Relaxed structures from a DFT study of O on N's site at the threading edge (a-type) dislocation in GaN (P63mc)

They can include metastable forms and reference structures, such as a clean host or a free molecule. Learned potentials proposed many of the starting structures, and made any amorphous part.

The defect in the perfect supercell (Ga336N335O), relaxed in r2SCAN:
672
Lattice="17.5099 -19.2996 0 20.6935 19.2996 0 0 0 10.3674" pbc="T T T"
Ga 17.51 -17.539 0.024
Ga 15.851 -14.666 0.024
Ga 19.169 -14.666 0.024
Ga 17.51 -11.935 0.006
Ga 3.195 1.831 0.006
Ga 35.008 1.831 0.006
N 17.51 -17.455 1.948
N 15.924 -14.708 1.948
N 19.095 -14.708 1.948
N 22.283 -14.706 1.95
N 11.143 -11.948 1.949
N 20.692 -11.949 1.95
N 23.876 -11.948 1.949
N 9.551 -9.191 1.948
N 12.735 -9.191 1.948
N 15.918 -9.19 1.95
N 19.102 -9.19 1.95
N 22.285 -9.191 1.948
N 25.469 -9.191 1.948
N 7.959 -6.434 1.948
N 11.143 -6.434 1.948
N 14.326 -6.433 1.948
N 17.51 -6.432 1.948
N 20.694 -6.433 1.948
N 23.877 -6.433 1.948
N 27.06 -6.434 1.947
N 30.244 -6.434 1.947
N 6.367 -3.677 1.948
N 9.551 -3.677 1.948
N 12.734 -3.676 1.948
N 15.918 -3.675 1.948
N 19.102 -3.675 1.948
N 22.285 -3.676 1.947
N 25.469 -3.676 1.947
N 28.652 -3.677 1.948
N 31.835 -3.677 1.948
N 4.776 -0.92 1.95
N 7.96 -0.92 1.948
N 11.143 -0.919 1.948
N 14.326 -0.919 1.947
N 17.51 -0.919 1.947
N 20.693 -0.919 1.947
N 23.877 -0.919 1.947
N 27.06 -0.919 1.948
N 30.243 -0.92 1.948
N 33.427 -0.92 1.95
N 6.368 1.838 1.95
N 9.552 1.838 1.948
N 12.735 1.838 1.947
N 15.918 1.838 1.947
N 19.102 1.838 1.947
N 22.285 1.838 1.947
N 25.468 1.838 1.947
N 28.651 1.838 1.948
N 31.835 1.837 1.95
N 7.959 4.595 1.948
N 11.143 4.595 1.948
N 14.326 4.595 1.947
N 17.51 4.595 1.947
N 20.693 4.595 1.947
N 23.877 4.595 1.947
N 27.06 4.595 1.948
N 30.244 4.595 1.948
N 9.551 7.352 1.948
N 12.734 7.352 1.947
N 15.918 7.352 1.947
N 19.102 7.352 1.947
N 22.285 7.352 1.947
N 25.469 7.352 1.947
N 28.652 7.352 1.948
N 11.143 10.109 1.947
N 14.326 10.109 1.947
N 17.51 10.109 1.947
N 20.693 10.109 1.947
N 23.877 10.109 1.947
N 27.06 10.109 1.948
N 15.918 12.866 1.948
N 19.102 12.866 1.948
N 22.285 12.866 1.948
N 25.469 12.866 1.948
N 17.51 15.623 1.948
N 20.693 15.624 1.949
N 23.877 15.623 1.948
N 14.328 -11.949 1.95
N 17.51 -11.947 1.954
N 1.591 -0.917 1.95
N 36.612 -0.917 1.95
N 3.185 1.837 1.954
N 35.018 1.837 1.954
N 33.43 4.594 1.95
Ga 14.317 -15.629 2.596
Ga 17.51 -15.624 2.601
Ga 20.703 -15.629 2.596
Ga 12.731 -12.865 2.59
Ga 15.918 -12.856 2.596
Ga 19.102 -12.856 2.596
Ga 22.289 -12.864 2.59
Ga 11.141 -10.108 2.587
Ga 14.325 -10.105 2.589
Ga 17.51 -10.1 2.591
Ga 20.695 -10.104 2.589
Ga 23.879 -10.108 2.587
Ga 27.062 -10.109 2.586
Ga 9.551 -7.352 2.586
Ga 12.734 -7.35 2.587
Ga 25.469 -7.352 2.586
Ga 28.652 -7.353 2.586
Ga 15.918 -7.348 2.587
Ga 19.102 -7.348 2.587
Ga 22.286 -7.35 2.587
Ga 4.777 -4.597 2.587
Ga 7.96 -4.596 2.587
Ga 11.143 -4.595 2.586
Ga 14.326 -4.593 2.586
Ga 17.51 -4.592 2.587
Ga 20.694 -4.593 2.586
Ga 23.877 -4.594 2.586
Ga 27.06 -4.596 2.586
Ga 30.242 -4.597 2.586
Ga 3.187 -1.842 2.589
Ga 6.371 -1.841 2.587
Ga 9.553 -1.839 2.587
Ga 12.736 -1.838 2.586
Ga 15.919 -1.837 2.586
Ga 19.102 -1.837 2.586
Ga 22.285 -1.837 2.586
Ga 25.467 -1.838 2.586
Ga 28.65 -1.839 2.587
Ga 31.832 -1.841 2.587
Ga 35.016 -1.842 2.589
Ga 1.601 0.913 2.596
Ga 4.783 0.914 2.591
Ga 7.963 0.917 2.587
Ga 11.145 0.919 2.586
Ga 14.327 0.92 2.586
Ga 17.51 0.92 2.586
Ga 20.693 0.92 2.586
Ga 23.876 0.919 2.586
Ga 27.058 0.918 2.586
Ga 30.24 0.917 2.587
Ga 33.42 0.914 2.591
Ga 36.603 0.913 2.596
Ga 6.372 3.675 2.589
Ga 9.554 3.676 2.587
Ga 12.736 3.676 2.586
Ga 15.919 3.676 2.586
Ga 19.102 3.676 2.586
Ga 22.285 3.676 2.586
Ga 25.467 3.676 2.586
Ga 28.649 3.675 2.587
Ga 31.831 3.674 2.589
Ga 7.962 6.434 2.587
Ga 11.144 6.433 2.586
Ga 14.327 6.433 2.586
Ga 17.51 6.433 2.586
Ga 20.693 6.433 2.586
Ga 23.876 6.433 2.586
Ga 27.059 6.433 2.586
Ga 30.242 6.433 2.587
Ga 12.735 9.19 2.586
Ga 15.918 9.19 2.586
Ga 19.101 9.189 2.586
Ga 22.285 9.189 2.586
Ga 25.468 9.19 2.586
Ga 28.651 9.19 2.587
Ga 14.326 11.946 2.586
Ga 17.509 11.946 2.586
Ga 20.693 11.945 2.586
Ga 23.877 11.946 2.586
Ga 27.061 11.946 2.586
Ga 15.916 14.702 2.587
Ga 19.101 14.701 2.587
Ga 22.286 14.701 2.587
Ga 20.693 17.457 2.59
N 14.326 -15.623 4.546
N 20.693 -15.623 4.546
N 12.734 -12.867 4.542
N 15.918 -12.867 4.546
N 19.102 -12.867 4.546
N 22.286 -12.866 4.542
N 11.143 -10.109 4.54
N 14.326 -10.109 4.542
N 17.51 -10.108 4.543
N 20.693 -10.109 4.542
N 23.877 -10.109 4.54
N 27.061 -10.109 4.54
N 9.551 -7.352 4.54
N 12.735 -7.352 4.54
N 15.918 -7.351 4.54
N 19.102 -7.351 4.54
N 22.285 -7.352 4.54
N 25.469 -7.352 4.539
N 28.652 -7.353 4.539
N 4.776 -4.596 4.54
N 7.96 -4.596 4.54
N 11.143 -4.595 4.539
N 14.327 -4.595 4.54
N 17.51 -4.594 4.54
N 20.693 -4.594 4.539
N 23.877 -4.595 4.539
N 27.06 -4.595 4.539
N 30.243 -4.596 4.54
N 3.184 -1.838 4.542
N 6.368 -1.839 4.54
N 9.552 -1.838 4.54
N 12.735 -1.838 4.539
N 15.918 -1.837 4.539
N 19.102 -1.837 4.539
N 22.285 -1.838 4.539
N 25.468 -1.838 4.539
N 28.651 -1.839 4.54
N 31.835 -1.839 4.54
N 35.019 -1.838 4.542
N 1.591 0.919 4.546
N 4.776 0.918 4.543
N 7.96 0.918 4.54
N 11.143 0.919 4.539
N 14.327 0.919 4.539
N 17.51 0.919 4.539
N 20.693 0.919 4.539
N 23.876 0.919 4.539
N 27.06 0.919 4.539
N 30.243 0.918 4.54
N 33.427 0.918 4.543
N 36.612 0.919 4.546
N 6.367 3.676 4.542
N 9.551 3.676 4.54
N 12.735 3.676 4.539
N 15.918 3.676 4.539
N 19.102 3.676 4.539
N 22.285 3.676 4.539
N 25.468 3.676 4.539
N 28.652 3.676 4.54
N 31.836 3.676 4.542
N 7.959 6.433 4.54
N 11.143 6.433 4.539
N 14.326 6.433 4.539
N 17.51 6.433 4.539
N 20.693 6.433 4.539
N 23.877 6.433 4.539
N 27.06 6.433 4.539
N 30.244 6.433 4.54
N 12.734 9.19 4.539
N 15.918 9.19 4.539
N 19.102 9.19 4.539
N 22.285 9.19 4.539
N 25.469 9.19 4.539
N 28.652 9.19 4.54
N 14.326 11.947 4.539
N 17.509 11.947 4.539
N 20.693 11.947 4.54
N 23.877 11.947 4.539
N 27.061 11.947 4.539
N 15.917 14.704 4.54
N 19.101 14.704 4.54
N 22.285 14.704 4.54
N 20.693 17.461 4.542
N 17.51 -15.624 4.552
Ga 17.51 -17.47 5.178
Ga 15.911 -14.701 5.178
Ga 19.109 -14.701 5.178
Ga 22.292 -14.702 5.181
Ga 11.138 -11.945 5.179
Ga 14.321 -11.943 5.181
Ga 17.51 -11.941 5.181
Ga 20.699 -11.943 5.181
Ga 23.881 -11.945 5.179
Ga 9.549 -9.19 5.178
Ga 12.732 -9.188 5.179
Ga 15.917 -9.186 5.18
Ga 19.103 -9.186 5.18
Ga 22.288 -9.187 5.179
Ga 25.471 -9.189 5.178
Ga 7.959 -6.434 5.178
Ga 11.142 -6.432 5.178
Ga 14.326 -6.431 5.178
Ga 17.51 -6.43 5.179
Ga 20.694 -6.43 5.178
Ga 23.878 -6.432 5.178
Ga 27.061 -6.433 5.178
Ga 30.244 -6.434 5.178
Ga 6.369 -3.678 5.179
Ga 9.552 -3.677 5.178
Ga 12.735 -3.675 5.178
Ga 15.918 -3.674 5.178
Ga 19.102 -3.674 5.178
Ga 22.285 -3.675 5.178
Ga 25.468 -3.676 5.178
Ga 28.651 -3.677 5.178
Ga 31.834 -3.679 5.178
Ga 1.593 -0.927 5.181
Ga 4.779 -0.923 5.18
Ga 7.962 -0.92 5.179
Ga 11.144 -0.919 5.178
Ga 14.327 -0.918 5.178
Ga 17.51 -0.918 5.178
Ga 20.693 -0.918 5.178
Ga 23.876 -0.919 5.178
Ga 27.059 -0.919 5.178
Ga 30.241 -0.921 5.179
Ga 33.424 -0.923 5.18
Ga 36.61 -0.927 5.181
Ga 3.189 1.834 5.181
Ga 6.372 1.837 5.18
Ga 9.554 1.838 5.178
Ga 12.736 1.838 5.178
Ga 15.919 1.838 5.178
Ga 19.102 1.838 5.178
Ga 22.285 1.838 5.178
Ga 25.467 1.838 5.178
Ga 28.649 1.837 5.178
Ga 31.831 1.837 5.18
Ga 35.014 1.834 5.181
Ga 7.963 4.596 5.179
Ga 11.145 4.595 5.178
Ga 14.327 4.595 5.178
Ga 17.51 4.595 5.178
Ga 20.693 4.595 5.178
Ga 23.876 4.595 5.178
Ga 27.058 4.595 5.178
Ga 30.24 4.596 5.179
Ga 33.421 4.597 5.181
Ga 9.553 7.353 5.178
Ga 12.735 7.352 5.178
Ga 15.918 7.352 5.178
Ga 19.102 7.351 5.178
Ga 22.285 7.352 5.178
Ga 25.467 7.352 5.178
Ga 28.65 7.353 5.178
Ga 11.143 10.109 5.178
Ga 14.326 10.108 5.178
Ga 17.51 10.108 5.178
Ga 20.693 10.108 5.178
Ga 23.876 10.108 5.178
Ga 27.06 10.109 5.178
Ga 15.917 12.864 5.178
Ga 19.101 12.863 5.178
Ga 22.285 12.864 5.178
Ga 25.469 12.864 5.178
Ga 17.508 15.619 5.179
Ga 20.693 15.618 5.179
Ga 23.878 15.619 5.179
N 17.51 -17.462 7.15
N 15.918 -14.705 7.15
N 19.102 -14.705 7.15
N 22.285 -14.705 7.135
N 11.143 -11.948 7.133
N 14.326 -11.948 7.135
N 17.51 -11.946 7.135
N 20.693 -11.948 7.135
N 23.877 -11.948 7.133
N 9.551 -9.191 7.132
N 12.734 -9.19 7.132
N 15.918 -9.189 7.133
N 19.102 -9.189 7.133
N 22.286 -9.19 7.132
N 25.469 -9.19 7.132
N 7.959 -6.434 7.131
N 11.143 -6.433 7.131
N 14.326 -6.433 7.132
N 17.51 -6.432 7.132
N 20.694 -6.432 7.132
N 23.877 -6.433 7.131
N 27.061 -6.434 7.131
N 30.244 -6.434 7.131
N 6.368 -3.677 7.132
N 9.551 -3.677 7.131
N 12.734 -3.676 7.131
N 15.918 -3.675 7.131
N 19.102 -3.675 7.131
N 22.285 -3.676 7.131
N 25.469 -3.676 7.131
N 28.652 -3.677 7.131
N 31.835 -3.677 7.132
N 1.591 -0.919 7.135
N 4.776 -0.92 7.133
N 7.96 -0.92 7.132
N 11.143 -0.919 7.131
N 14.326 -0.919 7.131
N 17.51 -0.918 7.131
N 20.693 -0.919 7.131
N 23.877 -0.919 7.131
N 27.06 -0.919 7.131
N 30.243 -0.92 7.132
N 33.427 -0.92 7.133
N 36.611 -0.919 7.135
N 3.185 1.837 7.135
N 6.368 1.837 7.133
N 9.552 1.838 7.132
N 12.735 1.838 7.131
N 15.918 1.838 7.131
N 19.102 1.838 7.131
N 22.285 1.838 7.131
N 25.468 1.838 7.131
N 28.651 1.838 7.132
N 31.835 1.837 7.133
N 35.018 1.837 7.135
N 7.959 4.595 7.132
N 11.143 4.595 7.131
N 14.326 4.595 7.131
N 17.51 4.595 7.131
N 20.693 4.595 7.131
N 23.877 4.595 7.131
N 27.06 4.595 7.131
N 30.244 4.595 7.132
N 33.428 4.595 7.135
N 9.551 7.352 7.132
N 12.735 7.352 7.131
N 15.918 7.352 7.131
N 19.102 7.352 7.131
N 22.285 7.352 7.131
N 25.468 7.352 7.131
N 28.652 7.352 7.132
N 11.143 10.109 7.131
N 14.326 10.109 7.131
N 17.51 10.109 7.131
N 20.693 10.109 7.131
N 23.877 10.109 7.131
N 27.06 10.109 7.131
N 15.918 12.866 7.131
N 19.102 12.866 7.132
N 22.285 12.866 7.132
N 25.469 12.866 7.131
N 17.51 15.623 7.132
N 20.693 15.623 7.133
N 23.877 15.623 7.132
Ga 17.51 -15.624 7.69
Ga 14.315 -15.629 7.769
Ga 20.705 -15.629 7.769
Ga 12.73 -12.864 7.772
Ga 15.917 -12.854 7.769
Ga 19.103 -12.854 7.769
Ga 22.289 -12.864 7.772
Ga 11.141 -10.108 7.771
Ga 14.325 -10.104 7.77
Ga 17.51 -10.101 7.771
Ga 20.695 -10.104 7.77
Ga 23.879 -10.107 7.771
Ga 27.062 -10.109 7.77
Ga 9.551 -7.352 7.77
Ga 25.469 -7.351 7.77
Ga 28.652 -7.353 7.77
Ga 12.734 -7.35 7.77
Ga 15.918 -7.348 7.771
Ga 19.102 -7.347 7.771
Ga 22.286 -7.35 7.77
Ga 4.777 -4.598 7.77
Ga 7.96 -4.596 7.77
Ga 11.143 -4.595 7.77
Ga 14.326 -4.593 7.77
Ga 17.51 -4.592 7.77
Ga 20.694 -4.593 7.77
Ga 23.877 -4.594 7.77
Ga 27.06 -4.596 7.77
Ga 30.242 -4.597 7.77
Ga 3.188 -1.843 7.77
Ga 6.371 -1.841 7.771
Ga 9.553 -1.839 7.77
Ga 12.736 -1.838 7.77
Ga 15.919 -1.837 7.77
Ga 19.102 -1.837 7.77
Ga 22.285 -1.837 7.77
Ga 25.467 -1.838 7.77
Ga 28.65 -1.839 7.77
Ga 31.832 -1.841 7.771
Ga 35.015 -1.843 7.77
Ga 1.602 0.911 7.769
Ga 4.783 0.914 7.771
Ga 7.964 0.917 7.771
Ga 11.145 0.919 7.77
Ga 14.327 0.92 7.77
Ga 17.51 0.92 7.769
Ga 20.693 0.92 7.769
Ga 23.876 0.919 7.77
Ga 27.058 0.918 7.77
Ga 30.239 0.917 7.771
Ga 33.42 0.914 7.771
Ga 36.601 0.911 7.769
Ga 6.373 3.675 7.77
Ga 9.554 3.676 7.77
Ga 12.736 3.676 7.77
Ga 15.919 3.676 7.769
Ga 19.102 3.676 7.769
Ga 22.285 3.676 7.769
Ga 25.467 3.676 7.77
Ga 28.649 3.675 7.77
Ga 31.83 3.674 7.77
Ga 7.962 6.434 7.771
Ga 11.144 6.433 7.77
Ga 14.327 6.433 7.77
Ga 17.51 6.433 7.769
Ga 20.693 6.433 7.769
Ga 23.876 6.433 7.77
Ga 27.059 6.433 7.77
Ga 30.241 6.433 7.771
Ga 12.735 9.19 7.77
Ga 15.918 9.189 7.77
Ga 19.101 9.189 7.77
Ga 22.285 9.189 7.77
Ga 25.468 9.19 7.77
Ga 28.651 9.19 7.77
Ga 14.325 11.946 7.77
Ga 17.509 11.945 7.77
Ga 20.693 11.945 7.77
Ga 23.877 11.946 7.77
Ga 27.061 11.946 7.77
Ga 15.916 14.702 7.77
Ga 19.101 14.701 7.771
Ga 22.286 14.701 7.771
Ga 20.693 17.456 7.772
N 14.335 -15.629 9.725
O 17.51 -15.624 9.727
N 20.684 -15.629 9.725
N 12.737 -12.869 9.726
N 15.928 -12.872 9.725
N 19.092 -12.872 9.725
N 22.282 -12.868 9.726
N 11.144 -10.11 9.724
N 14.329 -10.11 9.724
N 17.51 -10.11 9.726
N 20.691 -10.11 9.724
N 23.876 -10.11 9.724
N 27.06 -10.11 9.723
N 9.551 -7.353 9.723
N 12.735 -7.353 9.723
N 15.918 -7.351 9.724
N 19.101 -7.351 9.724
N 22.285 -7.352 9.723
N 25.468 -7.353 9.723
N 28.652 -7.353 9.723
N 4.776 -4.595 9.723
N 7.96 -4.596 9.723
N 11.143 -4.595 9.723
N 14.327 -4.595 9.723
N 17.51 -4.594 9.723
N 20.693 -4.594 9.723
N 23.876 -4.595 9.723
N 27.06 -4.596 9.723
N 30.243 -4.596 9.723
N 3.185 -1.836 9.724
N 6.368 -1.839 9.724
N 9.552 -1.839 9.723
N 12.735 -1.838 9.723
N 15.918 -1.837 9.723
N 19.102 -1.837 9.723
N 22.285 -1.838 9.723
N 25.468 -1.838 9.723
N 28.651 -1.839 9.723
N 31.835 -1.839 9.724
N 35.019 -1.836 9.724
N 1.592 0.929 9.725
N 4.775 0.919 9.726
N 7.96 0.918 9.724
N 11.143 0.919 9.723
N 14.327 0.919 9.723
N 17.51 0.92 9.723
N 20.693 0.919 9.723
N 23.876 0.919 9.723
N 27.06 0.919 9.723
N 30.243 0.918 9.724
N 33.428 0.919 9.726
N 36.611 0.929 9.725
N 6.366 3.674 9.724
N 9.551 3.676 9.723
N 12.735 3.676 9.723
N 15.918 3.676 9.723
N 19.102 3.676 9.723
N 22.285 3.676 9.723
N 25.469 3.676 9.723
N 28.652 3.675 9.723
N 31.837 3.674 9.724
N 7.958 6.432 9.724
N 11.142 6.433 9.723
N 14.326 6.433 9.723
N 17.51 6.433 9.723
N 20.693 6.433 9.723
N 23.877 6.433 9.723
N 27.061 6.433 9.723
N 30.245 6.432 9.724
N 12.734 9.19 9.723
N 15.918 9.19 9.723
N 19.102 9.19 9.723
N 22.285 9.19 9.723
N 25.469 9.19 9.723
N 28.653 9.19 9.723
N 14.326 11.947 9.723
N 17.51 11.947 9.723
N 20.693 11.947 9.723
N 23.877 11.947 9.723
N 27.061 11.947 9.723
N 15.918 14.705 9.723
N 19.101 14.705 9.724
N 22.285 14.705 9.724
N 20.693 17.465 9.726
Ga 22.298 -14.703 10.366
Ga 11.139 -11.946 10.363
Ga 14.318 -11.938 10.366
Ga 20.701 -11.938 10.366
Ga 23.881 -11.945 10.363
Ga 9.549 -9.19 10.362
Ga 12.732 -9.188 10.363
Ga 15.917 -9.184 10.364
Ga 19.102 -9.184 10.364
Ga 22.288 -9.187 10.363
Ga 25.47 -9.189 10.362
Ga 7.959 -6.434 10.362
Ga 11.142 -6.433 10.362
Ga 14.326 -6.431 10.362
Ga 17.51 -6.429 10.363
Ga 20.694 -6.43 10.362
Ga 23.878 -6.432 10.362
Ga 27.061 -6.433 10.362
Ga 30.244 -6.434 10.362
Ga 6.369 -3.678 10.362
Ga 9.552 -3.677 10.362
Ga 12.735 -3.675 10.362
Ga 15.918 -3.674 10.362
Ga 19.102 -3.674 10.362
Ga 22.285 -3.675 10.362
Ga 25.468 -3.676 10.362
Ga 28.651 -3.677 10.362
Ga 31.834 -3.679 10.362
Ga 1.596 -0.931 10.366
Ga 4.78 -0.923 10.364
Ga 7.962 -0.921 10.363
Ga 11.144 -0.919 10.362
Ga 14.327 -0.918 10.362
Ga 17.51 -0.918 10.361
Ga 20.693 -0.918 10.361
Ga 23.876 -0.919 10.361
Ga 27.059 -0.92 10.362
Ga 30.241 -0.921 10.363
Ga 33.423 -0.923 10.364
Ga 36.607 -0.931 10.366
Ga 6.373 1.835 10.364
Ga 9.554 1.838 10.362
Ga 12.736 1.838 10.362
Ga 15.919 1.839 10.361
Ga 19.102 1.839 10.361
Ga 22.285 1.838 10.361
Ga 25.467 1.838 10.362
Ga 28.649 1.837 10.362
Ga 31.83 1.835 10.364
Ga 7.963 4.595 10.363
Ga 11.145 4.595 10.362
Ga 14.327 4.595 10.361
Ga 17.51 4.595 10.361
Ga 20.693 4.595 10.361
Ga 23.876 4.595 10.361
Ga 27.059 4.595 10.362
Ga 30.24 4.595 10.363
Ga 33.415 4.597 10.366
Ga 9.553 7.353 10.362
Ga 12.735 7.352 10.361
Ga 15.918 7.352 10.361
Ga 19.101 7.352 10.361
Ga 22.285 7.352 10.361
Ga 25.468 7.352 10.362
Ga 28.65 7.352 10.362
Ga 11.143 10.109 10.362
Ga 14.326 10.108 10.361
Ga 17.51 10.108 10.361
Ga 20.693 10.108 10.362
Ga 23.877 10.108 10.362
Ga 27.06 10.109 10.362
Ga 15.917 12.864 10.362
Ga 19.101 12.864 10.362
Ga 22.285 12.864 10.362
Ga 25.469 12.865 10.362
Ga 17.508 15.619 10.363
Ga 20.693 15.619 10.363
Ga 23.878 15.619 10.363
